Relaxed structures: Fm-3m LaS(100) on F-43m ZnS(110)

6 cells of LaS(100) on 5 of ZnS(110), with [01-3] along [1-11]; the film is strained by +2.4% and −3.5% in the plane and +0.4% along its normal. The learned potential PET-MAD placed the film on the substrate, for up to three pairs of terminations. DFT then relaxed up to 6 Å on each side of the interface, with the rest of the substrate held and the rest of the film rigid, and the same atoms of each slab alone.

The interface (24 La, 74 S and 50 Zn atoms), relaxed in r2SCAN+rVV10:
148
Lattice="-7.595 5.3705 0 -3.7975 -10.7409 0 0 0 43.2" pbc="T T F"
S -7.597 -6.62 7.037
S -3.799 -6.62 7.037
S -7.597 -1.25 7.037
S -3.799 -1.25 7.037
S -7.597 4.121 7.037
Zn -5.699 -7.673 7.602
Zn -9.497 -2.303 7.602
Zn -5.699 -2.303 7.602
Zn -1.902 -2.303 7.602
Zn -5.699 3.068 7.602
Zn -7.593 -5.374 8.977
Zn -3.796 -5.375 8.977
Zn -7.593 -0.004 8.977
Zn -3.796 -0.004 8.977
Zn -7.593 5.366 8.977
S -5.695 -9.398 9.079
S -9.493 -4.027 9.079
S -5.695 -4.027 9.079
S -1.898 -4.027 9.079
S -5.695 1.343 9.079
S -7.594 -6.694 10.936
S -3.796 -6.694 10.936
S -7.594 -1.324 10.936
S -3.796 -1.323 10.936
S -7.594 4.047 10.936
Zn -5.695 -8.045 10.985
Zn -9.493 -2.675 10.985
Zn -5.695 -2.675 10.985
Zn -1.898 -2.675 10.985
Zn -5.695 2.696 10.985
Zn -7.595 -5.37 12.855
Zn -3.797 -5.37 12.855
S -9.494 -4.028 12.855
S -5.696 -4.028 12.855
S -1.899 -4.028 12.855
Zn -7.595 0 12.855
Zn -3.797 0 12.855
Zn 0 0 12.855
S -5.696 1.343 12.855
S -1.899 1.343 12.855
Zn -5.696 -8.056 14.754
S -7.595 -6.713 14.754
S -3.797 -6.713 14.754
Zn -9.494 -2.685 14.754
Zn -5.696 -2.685 14.754
Zn -1.899 -2.685 14.754
S -7.595 -1.343 14.754
S -3.797 -1.343 14.754
Zn -5.696 2.685 14.754
S -7.595 4.028 14.754
Zn -7.595 -5.37 16.653
Zn -3.797 -5.37 16.653
S -9.494 -4.028 16.653
S -5.696 -4.028 16.653
S -1.899 -4.028 16.653
Zn -7.595 0 16.653
Zn -3.797 0 16.653
Zn 0 0 16.653
S -5.696 1.343 16.653
S -1.899 1.343 16.653
Zn -5.696 -8.056 18.552
S -7.595 -6.713 18.552
S -3.797 -6.713 18.552
Zn -9.494 -2.685 18.552
Zn -5.696 -2.685 18.552
Zn -1.899 -2.685 18.552
S -7.595 -1.343 18.552
S -3.797 -1.343 18.552
Zn -5.696 2.685 18.552
S -7.595 4.028 18.552
Zn -7.591 -5.338 20.447
S -9.514 -4.026 20.444
Zn -3.75 0.011 20.413
Zn -0.01 0.005 20.417
Zn -7.63 0.073 20.355
S -5.68 1.332 20.439
S -5.678 -9.362 20.497
Zn -3.807 -5.417 20.507
S -5.685 -4.006 20.503
S -1.927 -3.997 20.488
S -7.627 -1.379 22.144
S -7.604 -6.718 22.324
Zn -9.615 -2.576 22.282
S -3.698 -1.37 22.297
Zn -5.686 2.708 22.307
S -7.621 3.989 22.321
Zn -5.619 -7.932 22.369
Zn -5.68 -2.632 22.394
S -3.819 -6.56 22.493
Zn -1.883 -2.841 22.541
Zn -3.777 -10.426 23.797
Zn -7.547 0.131 23.753
Zn -3.702 0.263 23.832
S -9.464 -3.964 24.158
S -5.65 1.338 24.233
S -5.667 -9.317 24.441
Zn -7.732 -5.601 24.401
S -1.613 -4.002 24.537
S -5.806 -2.984 24.638
Zn -5.308 -5.314 24.924
La -8.511 -3.626 26.85
La -6.954 1.894 26.865
La -6.653 -7.152 26.972
La -2.969 -5.29 26.952
La -4.943 -1.767 27.074
S -9.689 -6.231 27.211
S -7.759 -0.848 27.238
La -1.149 0.123 27.219
S -3.772 -8.018 27.312
S -4.03 0.956 27.313
S -2.138 -2.542 27.379
S -5.788 -4.478 27.523
S -6.782 -7.113 30.044
S -2.968 -5.303 30.041
S -8.665 -3.534 30.023
S -6.811 1.843 29.988
S -4.911 -1.732 30.073
S -1.092 0.075 30.121
La -3.915 -7.998 30.205
La -9.645 -6.215 30.16
La -2.055 -2.593 30.23
La -7.742 -0.84 30.206
La -3.948 0.946 30.21
La -5.822 -4.436 30.287
S -3.941 -7.992 33.088
La -6.784 -7.099 33.096
S -9.637 -6.201 33.088
La -2.987 -5.309 33.096
S -5.839 -4.411 33.088
La -8.683 -3.519 33.096
S -2.042 -2.621 33.088
La -4.886 -1.728 33.096
S -7.738 -0.831 33.088
La -1.088 0.062 33.096
S -3.941 0.959 33.088
La -6.785 1.852 33.096
La -3.939 -7.994 35.9
La -9.635 -6.204 35.9
La -5.838 -4.413 35.9
La -2.04 -2.623 35.9
La -7.736 -0.833 35.9
La -3.939 0.957 35.9
S -6.787 -7.098 36.155
S -2.99 -5.307 36.155
S -8.686 -3.517 36.155
S -4.889 -1.727 36.155
S -1.091 0.063 36.155
S -6.787 1.853 36.155

The strained slab of Fm-3m LaS(100) alone (24 La and 24 S atoms), relaxed in r2SCAN+rVV10:
48
Lattice="-7.595 5.3705 0 -3.7975 -10.7409 0 0 0 22.4" pbc="T T F"
S -3.94 -7.982 6.668
S -9.636 -6.192 6.668
S -5.839 -4.402 6.668
S -2.041 -2.611 6.668
S -7.737 -0.821 6.668
S -3.94 0.969 6.668
La -6.788 -7.087 6.916
La -2.99 -5.297 6.916
La -8.687 -3.506 6.915
La -4.889 -1.716 6.915
La -1.092 0.074 6.915
La -6.789 1.864 6.916
La -3.941 -7.982 9.691
La -9.637 -6.192 9.69
La -5.839 -4.402 9.691
La -2.042 -2.612 9.69
La -7.739 -0.821 9.69
La -3.941 0.969 9.691
S -6.788 -7.087 9.751
S -2.991 -5.297 9.751
S -8.687 -3.506 9.751
S -4.89 -1.716 9.751
S -1.092 0.074 9.751
S -6.789 1.864 9.751
S -3.942 -7.981 12.656
La -6.786 -7.089 12.664
S -9.639 -6.191 12.656
La -2.989 -5.299 12.664
S -5.841 -4.401 12.656
La -8.685 -3.508 12.664
S -2.044 -2.611 12.656
La -4.888 -1.718 12.664
S -7.74 -0.821 12.656
La -1.09 0.072 12.664
S -3.942 0.97 12.656
La -6.786 1.862 12.664
La -3.941 -7.984 15.468
La -9.637 -6.193 15.468
La -5.84 -4.403 15.468
La -2.042 -2.613 15.468
La -7.738 -0.823 15.468
La -3.941 0.967 15.468
S -6.789 -7.087 15.723
S -2.992 -5.297 15.723
S -8.688 -3.507 15.723
S -4.89 -1.717 15.723
S -1.093 0.073 15.723
S -6.789 1.863 15.723
